Relaxed structures from a DFT study of these cases:
- the reaction RuO4 → RuO4* (between the inhibitors) at a full inhibitor layer of aniline (bound by aniline → C6H6N* + ½ H2; 5.4 per nm²), less one molecule per cell, on bare Cu(111)
- the reaction RuO4 → RuO3* + O* at a full inhibitor layer of aniline (bound by aniline → C6H6N* + ½ H2; 5.4 per nm²), less one molecule per cell, on bare Cu(111)
- the reaction [C6H5N]H* + RuO4 → [C6H5N]ORuO2(OH)* at a full inhibitor layer of aniline (bound by aniline → C6H6N* + ½ H2; 5.4 per nm²), less one molecule per cell, on bare Cu(111)
- the reaction [C6H5N]H* + RuO4 → [C6H5N]ORuO2(OH)* at a full inhibitor layer of aniline (bound by aniline → C6H6N* + ½ H2; 5.4 per nm²) on bare Cu(111)
- RuO4 adsorbed on a full inhibitor layer of aniline (bound by aniline → C6H6N* + ½ H2; 5.4 per nm²) on bare Cu(111)
- RuO4 adsorbed on a full inhibitor layer of aniline (bound by aniline → C6H6N* + ½ H2; 5.4 per nm²), less one molecule per cell, on bare Cu(111)
- the reaction RuO4 → RuO3* + O* at a full inhibitor layer of aniline (bound by aniline → C6H6N* + ½ H2; 5.4 per nm²) on bare Cu(111)

They can include metastable forms and reference structures, such as a clean host or a free molecule. Learned potentials proposed many of the starting structures, and made any amorphous part.

A slab (C42Cu108H42N7O4Ru), relaxed in r2SCAN+rVV10 with the first 54 atoms held:
204
Lattice="13.0813 0 0 -6.5407 11.3288 0 0 0 27.5" pbc="T T F"
Cu 2.907 0 6
Cu 7.267 0 6
Cu 11.628 0 6
Cu 0.727 1.259 6
Cu 5.087 1.259 6
Cu 9.448 1.259 6
Cu -1.454 2.518 6
Cu 2.907 2.518 6
Cu 7.267 2.518 6
Cu 0.727 3.776 6
Cu 5.087 3.776 6
Cu 9.448 3.776 6
Cu -1.454 5.035 6
Cu 2.907 5.035 6
Cu 7.267 5.035 6
Cu -3.634 6.294 6
Cu 0.727 6.294 6
Cu 5.087 6.294 6
Cu -1.454 7.553 6
Cu 2.907 7.553 6
Cu 7.267 7.553 6
Cu -3.634 8.811 6
Cu 0.727 8.811 6
Cu 5.087 8.811 6
Cu -5.814 10.07 6
Cu -1.453 10.07 6
Cu 2.907 10.07 6
Cu 1.454 0 8.055
Cu 5.814 0 8.055
Cu 10.174 0 8.055
Cu -0.727 1.259 8.055
Cu 3.634 1.259 8.055
Cu 7.994 1.259 8.055
Cu 1.454 2.518 8.055
Cu 5.814 2.518 8.055
Cu 10.174 2.518 8.055
Cu -0.727 3.776 8.055
Cu 3.634 3.776 8.055
Cu 7.994 3.776 8.055
Cu -2.907 5.035 8.055
Cu 1.454 5.035 8.055
Cu 5.814 5.035 8.055
Cu -0.727 6.294 8.055
Cu 3.634 6.294 8.055
Cu 7.994 6.294 8.055
Cu -2.907 7.553 8.055
Cu 1.454 7.553 8.055
Cu 5.814 7.553 8.055
Cu -5.087 8.811 8.055
Cu -0.727 8.811 8.055
Cu 3.634 8.811 8.055
Cu -2.907 10.07 8.055
Cu 1.454 10.07 8.055
Cu 5.814 10.07 8.055
Cu 0.014 0.006 10.136
Cu 8.683 0.006 10.081
Cu 6.534 1.203 10.093
Cu 10.883 1.216 10.068
Cu 0.03 2.491 10.097
Cu 4.341 2.499 10.09
Cu 8.713 2.515 10.064
Cu 2.173 3.781 10.146
Cu 6.489 3.753 10.083
Cu 10.896 3.768 10.061
Cu 0.006 5.046 10.117
Cu 4.323 5.003 10.132
Cu 8.721 5.03 10.095
Cu -2.215 6.281 10.117
Cu 2.189 6.309 10.145
Cu 6.541 6.294 10.082
Cu 0.034 7.538 10.15
Cu 4.358 7.539 10.079
Cu 8.717 7.555 10.147
Cu -2.187 8.792 10.067
Cu 2.178 8.796 10.086
Cu -0.025 10.036 10.133
Cu 4.399 10.046 10.096
Cu -4.351 10.057 10.105
Cu -2.212 11.298 10.116
Cu 2.171 1.276 10.163
Cu 6.535 8.757 10.155
Cu 7.216 2.462 12.039
Cu 11.625 2.468 11.956
Cu 7.22 4.959 12.028
Cu 2.914 10.148 11.989
Cu 5.089 1.204 12.063
Cu 9.38 1.235 12.119
Cu 9.385 3.79 12.098
Cu -1.508 5.07 12.118
Cu 5.101 6.243 12.057
Cu -1.415 7.517 12.052
Cu -1.51 10.016 12.147
Cu 7.291 9.98 12.069
Cu 2.863 0.034 12.161
Cu 2.965 2.595 12.198
Cu 0.721 3.741 12.154
Cu 5.105 3.74 12.234
Cu 2.846 5.123 12.206
Cu 9.417 6.265 12.236
Cu 3.025 7.646 12.159
Cu -3.588 8.784 12.17
Cu 0.808 8.808 12.21
Cu 5.16 8.79 12.228
Cu 5.079 11.276 12.171
Cu 0.731 6.31 12.281
Cu 7.264 7.437 12.295
Cu 0.684 11.307 12.254
Cu 0.769 1.221 12.411
O -0.851 3.837 13.442
O 9.84 2.548 13.51
O 12.171 1.15 13.603
N 3.955 8.508 13.797
N -2.535 9.333 13.817
N 0.644 10.087 13.813
N 2.118 0.681 13.888
N 4.044 3.305 13.857
H 7.338 4.259 13.872
N 1.922 5.85 13.884
N 8.362 6.802 13.883
H -1.539 6.789 13.974
H 3.473 9.38 14.022
H -0.272 9.701 14.042
H 3.568 4.165 14.127
H 2.348 6.762 14.05
H 7.35 9.642 14.079
H -2.953 10.203 14.143
H 5.291 0.904 14.206
H 2.63 1.509 14.182
H 5.24 6.156 14.309
H -4.341 7.668 14.262
H 8.723 0.856 14.545
Ru 11.38 2.56 14.614
H 1.098 3.342 14.658
C 7.754 4.606 14.827
C -1.641 7.315 14.93
C 8.248 5.905 14.959
C 4.418 8.022 15.034
C -2.167 8.612 14.97
C -5.482 10.12 15.034
C 1.699 0.032 15.053
C 5.099 1.469 15.122
C 4.481 2.721 15.06
C 1.257 10.314 15.067
C 1.667 5.355 15.18
C 5.044 6.784 15.183
C 8.54 0.138 15.337
C 1.229 4.057 15.464
H 7.355 2.712 15.732
C 7.738 3.713 15.886
H 0.421 8.531 15.921
H -0.934 5.614 16.016
C -1.305 6.629 16.086
H 2.286 7.206 16.082
H 6.856 8.463 16.145
C 0.984 9.433 16.122
H 3.793 9.793 16.074
C 8.663 6.297 16.241
C 4.219 8.805 16.181
C -2.347 9.194 16.234
C 7.303 9.444 16.202
C 1.985 0.595 16.306
C 5.473 0.921 16.341
O 11.278 2.649 16.275
C 4.257 3.397 16.27
H 3.776 4.365 16.253
C 1.913 6.208 16.269
H -2.773 10.186 16.302
H 2.499 1.547 16.352
C 5.426 6.336 16.44
H -4.059 7.306 16.393
H -0.597 11.279 16.368
H 5.924 5.383 16.533
C 8.937 0.43 16.639
H 9.48 1.346 16.831
C 0.979 3.67 16.775
H 0.607 2.674 16.967
C 8.186 4.109 17.14
C 8.633 5.414 17.308
C -1.465 7.233 17.33
C 4.564 8.336 17.436
C -1.993 8.516 17.391
C 1.376 9.732 17.416
C -5.493 10.014 17.439
C 5.251 1.605 17.53
C 4.643 2.853 17.483
C -4.892 11.265 17.48
C 1.7 5.804 17.573
C 5.168 7.093 17.577
C 2.073 10.905 17.688
C 1.204 4.533 17.839
H 8.172 3.41 17.968
H -1.197 6.693 18.229
H 1.125 9.041 18.214
H 8.978 5.755 18.278
H -2.143 9.005 18.348
H 4.382 8.966 18.3
H 7.346 9.479 18.35
H 1.887 0.404 18.43
H 4.461 3.416 18.391
H 1.916 6.496 18.38
H 5.555 1.164 18.472
H 5.46 6.72 18.552
H 2.367 11.151 18.701
H 1.011 4.21 18.854

A slab (C42Cu108H42N7O4Ru), relaxed in r2SCAN+rVV10 with the first 54 atoms held:
204
Lattice="13.0813 0 0 -6.5407 11.3288 0 0 0 27.5" pbc="T T F"
Cu 2.907 0 6
Cu 7.267 0 6
Cu 11.628 0 6
Cu 0.727 1.259 6
Cu 5.087 1.259 6
Cu 9.448 1.259 6
Cu -1.454 2.518 6
Cu 2.907 2.518 6
Cu 7.267 2.518 6
Cu 0.727 3.776 6
Cu 5.087 3.776 6
Cu 9.448 3.776 6
Cu -1.454 5.035 6
Cu 2.907 5.035 6
Cu 7.267 5.035 6
Cu -3.634 6.294 6
Cu 0.727 6.294 6
Cu 5.087 6.294 6
Cu -1.454 7.553 6
Cu 2.907 7.553 6
Cu 7.267 7.553 6
Cu -3.634 8.811 6
Cu 0.727 8.811 6
Cu 5.087 8.811 6
Cu -5.814 10.07 6
Cu -1.453 10.07 6
Cu 2.907 10.07 6
Cu 1.454 0 8.055
Cu 5.814 0 8.055
Cu 10.174 0 8.055
Cu -0.727 1.259 8.055
Cu 3.634 1.259 8.055
Cu 7.994 1.259 8.055
Cu 1.454 2.518 8.055
Cu 5.814 2.518 8.055
Cu 10.174 2.518 8.055
Cu -0.727 3.776 8.055
Cu 3.634 3.776 8.055
Cu 7.994 3.776 8.055
Cu -2.907 5.035 8.055
Cu 1.454 5.035 8.055
Cu 5.814 5.035 8.055
Cu -0.727 6.294 8.055
Cu 3.634 6.294 8.055
Cu 7.994 6.294 8.055
Cu -2.907 7.553 8.055
Cu 1.454 7.553 8.055
Cu 5.814 7.553 8.055
Cu -5.087 8.811 8.055
Cu -0.727 8.811 8.055
Cu 3.634 8.811 8.055
Cu -2.907 10.07 8.055
Cu 1.454 10.07 8.055
Cu 5.814 10.07 8.055
Cu -0.001 0 10.125
Cu 8.682 0.002 10.077
Cu 6.529 1.215 10.094
Cu 10.879 1.207 10.082
Cu 2.186 1.277 10.128
Cu 0.017 2.487 10.086
Cu 4.35 2.505 10.082
Cu 8.71 2.51 10.062
Cu 6.49 3.747 10.097
Cu 2.175 3.786 10.14
Cu 10.889 3.78 10.054
Cu 0.005 5.045 10.126
Cu 4.324 5.012 10.128
Cu 8.722 5.041 10.092
Cu -2.213 6.263 10.147
Cu 2.188 6.313 10.148
Cu 6.545 6.287 10.083
Cu 4.358 7.547 10.081
Cu -2.184 8.779 10.074
Cu 2.171 8.793 10.086
Cu -0.028 10.039 10.135
Cu -4.353 10.054 10.104
Cu 4.393 10.05 10.1
Cu -2.218 11.289 10.109
Cu 0.031 7.536 10.157
Cu -4.361 7.557 10.15
Cu 6.536 8.757 10.153
Cu 5.066 1.202 12.042
Cu 11.573 2.46 11.961
Cu 7.224 4.987 12.042
Cu 2.911 10.145 11.98
Cu 7.163 2.447 12.103
Cu 0.754 3.731 12.132
Cu 9.433 3.808 12.108
Cu 5.102 6.258 12.057
Cu -1.414 7.495 12.07
Cu 7.284 10 12.068
Cu 2.864 0.051 12.169
Cu 0.759 1.219 12.223
Cu 9.442 1.227 12.161
Cu 2.979 2.602 12.178
Cu 5.093 3.764 12.231
Cu -1.487 5.021 12.174
Cu 2.848 5.149 12.215
Cu 3.026 7.662 12.163
Cu -3.589 8.801 12.17
Cu 0.801 8.804 12.223
Cu 5.165 8.797 12.221
Cu -1.513 10.015 12.15
Cu 0.679 11.286 12.235
Cu 5.098 11.314 12.224
Cu 0.726 6.302 12.297
Cu 9.428 6.276 12.263
Cu 7.272 7.459 12.286
O 8.62 2.555 13.237
O -0.791 3.567 13.371
N 1.921 0.764 13.825
N 3.986 3.33 13.838
N 3.954 8.577 13.784
N -2.57 9.405 13.817
N 0.645 10.117 13.819
H 7.182 4.412 13.92
N 1.919 5.919 13.904
N 8.34 6.881 13.891
H -1.582 6.857 13.992
H 3.501 9.469 13.993
H -0.27 9.725 14.043
O 11.779 0.473 14.126
H 2.394 1.619 14.112
H 3.509 4.189 14.111
H 2.359 6.824 14.071
H 7.274 9.661 14.083
H -2.998 10.269 14.146
H 5.252 0.936 14.19
H 5.178 6.208 14.347
H -4.349 7.746 14.257
Ru 11.484 2.152 14.533
H 8.646 0.944 14.593
H 0.965 3.466 14.633
C 7.635 4.737 14.862
C -1.674 7.395 14.943
C 1.591 0.091 15.012
C 4.416 2.743 15.041
C 8.191 6.008 14.983
C 4.401 8.107 15.033
C -2.197 8.692 14.974
C -5.531 10.152 15.023
C 5.044 1.497 15.106
C 1.242 10.357 15.082
C 1.634 5.431 15.196
C 4.995 6.856 15.209
C 8.488 0.201 15.367
C 1.128 4.153 15.451
H 7.206 2.851 15.763
O 10.744 2.943 15.79
C 7.609 3.842 15.918
H 0.435 8.551 15.915
H -0.982 5.695 16.04
H 3.814 9.914 16.031
C -1.339 6.715 16.104
H 2.329 7.235 16.144
C 0.976 9.463 16.128
C 1.888 0.681 16.25
C 4.186 3.422 16.249
H 3.702 4.389 16.228
H 6.886 8.487 16.175
C 4.214 8.918 16.162
C -2.378 9.283 16.234
C 7.305 9.482 16.207
C 5.423 0.957 16.327
H 2.356 1.656 16.273
C 1.901 6.255 16.303
C 8.637 6.391 16.257
H -2.81 10.273 16.295
H -4.043 7.385 16.399
H -0.631 11.323 16.357
C 5.35 6.421 16.478
H 5.821 5.456 16.594
C 8.867 0.488 16.676
C 0.812 3.759 16.744
H 9.373 1.423 16.878
H 0.377 2.78 16.901
C 8.087 4.225 17.165
C 8.581 5.514 17.328
C -1.494 7.33 17.342
C 1.609 0.025 17.44
C 4.539 8.464 17.428
C -2.02 8.615 17.395
C 1.351 9.759 17.428
C -5.486 10.08 17.43
C 5.187 1.638 17.515
C 4.568 2.881 17.464
C 1.635 5.837 17.595
C 5.105 7.207 17.598
C 2.019 10.945 17.714
C 1.062 4.591 17.828
H 8.062 3.527 17.994
H -1.228 6.796 18.246
H 1.111 9.055 18.217
H 8.947 5.845 18.293
H -2.169 9.11 18.349
H 4.368 9.115 18.278
H 1.851 0.515 18.377
H 4.378 3.444 18.371
H 1.869 6.501 18.419
H 7.393 9.55 18.353
H 5.494 1.202 18.458
H 5.378 6.845 18.582
H 2.299 11.189 18.732
H 0.825 4.268 18.835

A slab (C42Cu108H42N7O4Ru), relaxed in r2SCAN+rVV10 with the first 54 atoms held:
204
Lattice="13.0813 0 0 -6.5407 11.3288 0 0 0 27.5" pbc="T T F"
Cu 2.907 0 6
Cu 7.267 0 6
Cu 11.628 0 6
Cu 0.727 1.259 6
Cu 5.087 1.259 6
Cu 9.448 1.259 6
Cu -1.454 2.518 6
Cu 2.907 2.518 6
Cu 7.267 2.518 6
Cu 0.727 3.776 6
Cu 5.087 3.776 6
Cu 9.448 3.776 6
Cu -1.454 5.035 6
Cu 2.907 5.035 6
Cu 7.267 5.035 6
Cu -3.634 6.294 6
Cu 0.727 6.294 6
Cu 5.087 6.294 6
Cu -1.454 7.553 6
Cu 2.907 7.553 6
Cu 7.267 7.553 6
Cu -3.634 8.811 6
Cu 0.727 8.811 6
Cu 5.087 8.811 6
Cu -5.814 10.07 6
Cu -1.453 10.07 6
Cu 2.907 10.07 6
Cu 1.454 0 8.055
Cu 5.814 0 8.055
Cu 10.174 0 8.055
Cu -0.727 1.259 8.055
Cu 3.634 1.259 8.055
Cu 7.994 1.259 8.055
Cu 1.454 2.518 8.055
Cu 5.814 2.518 8.055
Cu 10.174 2.518 8.055
Cu -0.727 3.776 8.055
Cu 3.634 3.776 8.055
Cu 7.994 3.776 8.055
Cu -2.907 5.035 8.055
Cu 1.454 5.035 8.055
Cu 5.814 5.035 8.055
Cu -0.727 6.294 8.055
Cu 3.634 6.294 8.055
Cu 7.994 6.294 8.055
Cu -2.907 7.553 8.055
Cu 1.454 7.553 8.055
Cu 5.814 7.553 8.055
Cu -5.087 8.811 8.055
Cu -0.727 8.811 8.055
Cu 3.634 8.811 8.055
Cu -2.907 10.07 8.055
Cu 1.454 10.07 8.055
Cu 5.814 10.07 8.055
Cu 6.538 1.205 10.102
Cu 10.894 1.226 10.068
Cu 2.172 1.277 10.114
Cu -0.005 2.482 10.099
Cu 4.352 2.495 10.086
Cu 8.712 2.513 10.063
Cu 2.172 3.774 10.102
Cu 6.492 3.752 10.097
Cu 10.903 3.761 10.068
Cu 4.316 5 10.131
Cu 8.731 5.037 10.09
Cu 0.008 5.057 10.085
Cu -2.21 6.293 10.108
Cu 2.186 6.311 10.131
Cu 6.552 6.28 10.09
Cu 4.355 7.535 10.091
Cu -2.182 8.799 10.08
Cu 2.171 8.794 10.11
Cu 4.386 10.023 10.09
Cu -4.365 10.056 10.115
Cu -6.524 11.313 10.101
Cu -2.224 11.305 10.128
Cu 2.151 11.319 10.072
Cu -4.358 7.562 10.156
Cu 0.03 7.557 10.162
Cu 6.527 8.741 10.175
Cu -0.024 10.048 10.154
Cu 7.262 4.938 12.049
Cu 5.109 6.225 12.046
Cu 2.942 10.134 12.012
Cu 5.105 1.212 12.075
Cu 9.453 1.269 12.08
Cu 7.285 2.47 12.061
Cu 11.594 2.486 12.095
Cu 2.948 2.579 12.145
Cu 0.67 3.739 12.055
Cu 9.466 3.735 12.09
Cu -1.477 5.004 12.066
Cu -1.426 7.514 12.083
Cu 7.221 9.996 12.092
Cu 5.082 11.317 12.088
Cu 2.793 0.094 12.165
Cu 0.662 1.272 12.23
Cu 5.113 3.734 12.237
Cu 2.792 5.096 12.179
Cu -3.597 6.263 12.229
Cu 0.694 6.319 12.246
Cu 2.984 7.6 12.172
Cu -3.586 8.83 12.169
Cu -1.492 10.051 12.165
Cu 7.273 0.003 12.26
Cu 7.302 7.411 12.29
Cu 0.793 8.836 12.267
Cu 5.128 8.757 12.292
N 1.778 0.768 13.832
N 3.966 3.267 13.792
N 3.97 8.201 13.849
N -2.608 9.637 13.787
H -0.481 4.104 13.932
H 8.267 4.101 13.853
N 1.662 5.767 13.88
N 8.508 6.802 13.889
H -5.326 9.482 13.907
N 0.767 10.172 13.875
H 5.31 5.809 14.016
H -3.059 10.524 14.017
H 9.558 0.338 14.112
H 3.378 4.047 14.091
H 2.18 1.62 14.216
H 2.282 6.496 14.227
H 3.523 9.053 14.184
H -0.161 9.904 14.199
H 6.254 1.882 14.264
H -1.469 7.21 14.261
H -4.267 7.703 14.251
C -5.685 10.045 14.775
C 1.155 0.078 14.879
C -0.036 4.312 14.911
C 8.4 4.539 14.851
C 4.353 2.607 14.979
C 1.064 5.174 15.003
C 8.495 5.927 14.99
C 5.002 6.254 14.969
C 4.327 7.477 15.002
C -2.275 9.069 15.028
C 1.527 10.404 15.034
C 2.668 11.217 15.045
C 5.564 1.922 15.108
C -1.686 7.806 15.152
H 6.643 8.279 15.717
H 8.423 2.614 15.774
C 6.834 9.338 15.827
H -1.506 3.133 15.918
C 8.474 3.683 15.938
H 2.607 3.267 16.031
C -0.632 3.763 16.037
C 0.861 0.717 16.087
C 3.532 2.709 16.11
H 5.882 4.645 16.073
C 5.343 5.582 16.135
H -2.996 10.778 16.129
C 9.871 0.195 16.229
H 10.753 0.826 16.193
H 1.057 1.77 16.221
C -2.556 9.788 16.203
C 5.945 1.395 16.335
C 1.552 5.455 16.29
C 8.636 6.428 16.294
C 4.013 8.003 16.262
H 3.518 8.959 16.318
H 0.233 9.227 16.289
C 1.1 9.875 16.266
H 6.908 0.915 16.428
H 2.403 6.115 16.4
C -1.413 7.274 16.402
H 8.729 7.497 16.446
H -0.999 6.28 16.473
C 6.568 9.966 17.032
C -6.221 11.325 17.147
C 8.616 4.195 17.222
C 3.907 2.165 17.328
C -0.13 4.045 17.304
C 0.97 4.892 17.416
C 8.688 5.575 17.386
C 5.021 6.118 17.378
C 4.356 7.338 17.429
C 1.744 10.206 17.448
C 2.862 11.04 17.445
C 5.124 1.507 17.451
C -2.267 9.257 17.451
C -1.695 7.993 17.559
H 6.151 9.423 17.871
H 8.666 3.529 18.076
H 3.247 2.26 18.184
H -0.6 3.623 18.183
O 0.053 0.677 18.297
H 5.297 5.593 18.283
H -2.497 9.841 18.336
H 5.432 1.09 18.402
H 1.379 5.127 18.393
H 8.799 6.003 18.376
H 4.103 7.786 18.384
H 1.367 9.801 18.38
H 3.371 11.291 18.368
H -1.48 7.563 18.53
O 2.55 0.195 19.761
H -0.407 1.961 19.946
Ru -5.664 11.326 19.875
O 6.639 9.925 20.396
O 0.076 1.508 20.656
